Relaxed structures: β-Ga2O3/β-Al0.25In0.25Ga1.5O3 on β-Al0.5Ga1.5O3(010)

Each layer is strained to the substrate's lattice, and an alloy is one ordered cell. In a superlattice, the layers' middles were held while the interfaces relaxed.

A superlattice of the two layers (Al4Ga48In4O84), relaxed in r2SCAN:
140
Lattice="5.761 0 0 -2.9107 11.788 0 0 0 21.5531" pbc="T T T"
Ga 4.286 0.971 0.037
O 0.111 1.881 0.012
O 2.681 1.892 0.021
O 2.839 6.113 0.045
Ga -0.092 7.814 0.012
Ga -1.485 10.688 0.034
O 0.134 9.777 0.067
O 2.661 9.83 0.094
O 1.497 3.796 1.546
O 4.331 3.886 1.536
Ga 1.27 1.795 1.57
Ga 0.041 4.915 1.554
Ga 2.882 7.123 1.571
O -1.252 7.92 1.566
O 1.282 8.028 1.571
Al 1.476 9.915 1.586
O -1.467 11.679 1.574
O 1.361 11.742 1.565
Ga 4.266 0.943 3.114
O 0.099 1.836 3.111
O 2.674 1.879 3.115
In 2.979 4.022 3.097
O 0.079 5.92 3.1
O 2.857 6.129 3.115
Ga -0.076 7.839 3.107
O 0.148 9.797 3.107
O 2.629 9.833 3.116
Ga -1.502 10.667 3.107
Ga 1.264 1.768 4.653
O 1.484 3.79 4.653
O 4.332 3.911 4.653
Ga 0.043 4.935 4.653
Ga 2.889 7.123 4.653
O -1.252 7.944 4.653
O 1.291 8.042 4.653
Al 1.491 9.917 4.653
O -1.47 11.649 4.653
O 1.357 11.732 4.653
Ga 4.267 0.932 6.205
O 0.103 1.819 6.205
O 2.674 1.873 6.205
In 2.973 4.02 6.205
O 0.085 5.932 6.205
O 2.861 6.136 6.205
Ga -0.076 7.85 6.205
O 0.15 9.796 6.205
O 2.628 9.836 6.205
Ga -1.5 10.665 6.205
Ga 1.269 1.784 7.752
O 1.495 3.793 7.769
O 4.325 3.907 7.773
Ga 0.045 4.923 7.756
Ga 2.887 7.122 7.751
O -1.25 7.934 7.759
O 1.287 8.038 7.759
Al 1.489 9.915 7.753
O -1.471 11.661 7.752
O 1.355 11.734 7.757
Ga 4.282 0.945 9.3
O 0.103 1.869 9.309
O 2.685 1.889 9.304
O 0.052 5.884 9.33
O 2.837 6.116 9.281
Ga -0.084 7.818 9.315
O 0.143 9.785 9.313
O 2.627 9.852 9.291
Ga -1.497 10.676 9.301
In 2.989 4.023 9.353
Ga 1.301 1.819 10.844
O -1.28 7.887 10.848
O 1.291 8.012 10.843
Al 1.481 9.912 10.821
O -1.45 11.699 10.832
O 1.529 3.821 10.946
Ga 0.017 4.881 10.888
Ga 2.867 7.045 10.86
O 1.359 11.752 10.853
O 4.242 3.927 11.013
O 0.128 9.769 12.336
O 2.662 9.839 12.31
Ga 4.294 1.017 12.365
O 0.138 1.884 12.384
O 2.728 2.011 12.386
Ga 2.955 4.008 12.432
O 0.055 5.902 12.406
O 2.831 5.961 12.358
Ga -0.102 7.811 12.388
Ga -1.485 10.696 12.365
O 4.273 0.034 13.918
Ga 1.336 1.85 13.903
O 1.565 3.851 13.914
O 4.161 3.958 13.934
Ga -0.006 4.844 13.91
Ga 2.862 6.958 13.907
O -1.312 7.864 13.911
O 1.286 7.945 13.912
Ga 1.518 9.915 13.896
O -1.439 11.716 13.899
Ga 4.314 1.062 15.442
O 0.147 1.951 15.442
O 2.735 2.038 15.442
Ga 2.963 4.017 15.442
O 0.026 5.851 15.442
O 2.824 5.937 15.442
Ga -0.113 7.771 15.442
O 0.115 9.75 15.442
O 2.703 9.837 15.442
Ga -1.464 10.726 15.442
O 4.279 0.043 16.969
Ga 1.342 1.877 16.969
O 1.57 3.856 16.969
O 4.158 3.943 16.969
Ga -0.009 4.832 16.969
Ga 2.859 6.956 16.969
O -1.308 7.845 16.969
O 1.28 7.932 16.969
Ga 1.508 9.911 16.969
O -1.429 11.744 16.969
Ga 4.301 1.052 18.501
O 0.149 1.903 18.492
O 2.725 2.019 18.498
Ga 2.952 4.014 18.457
O 0.051 5.894 18.47
O 2.834 5.959 18.52
Ga -0.107 7.802 18.487
O 0.12 9.761 18.488
O 2.702 9.818 18.506
Ga -1.469 10.715 18.492
O 1.531 3.826 19.933
O 4.245 3.92 19.868
O 4.271 0.02 20.023
Ga 1.307 1.818 20.031
Ga 0.016 4.878 19.987
Ga 2.875 7.035 20.017
O -1.286 7.901 20.031
O 1.276 7.965 20.033
O -1.458 11.689 20.043
Ga 1.518 9.917 20.054
In 2.987 4.025 21.519
O 0.045 5.881 21.542
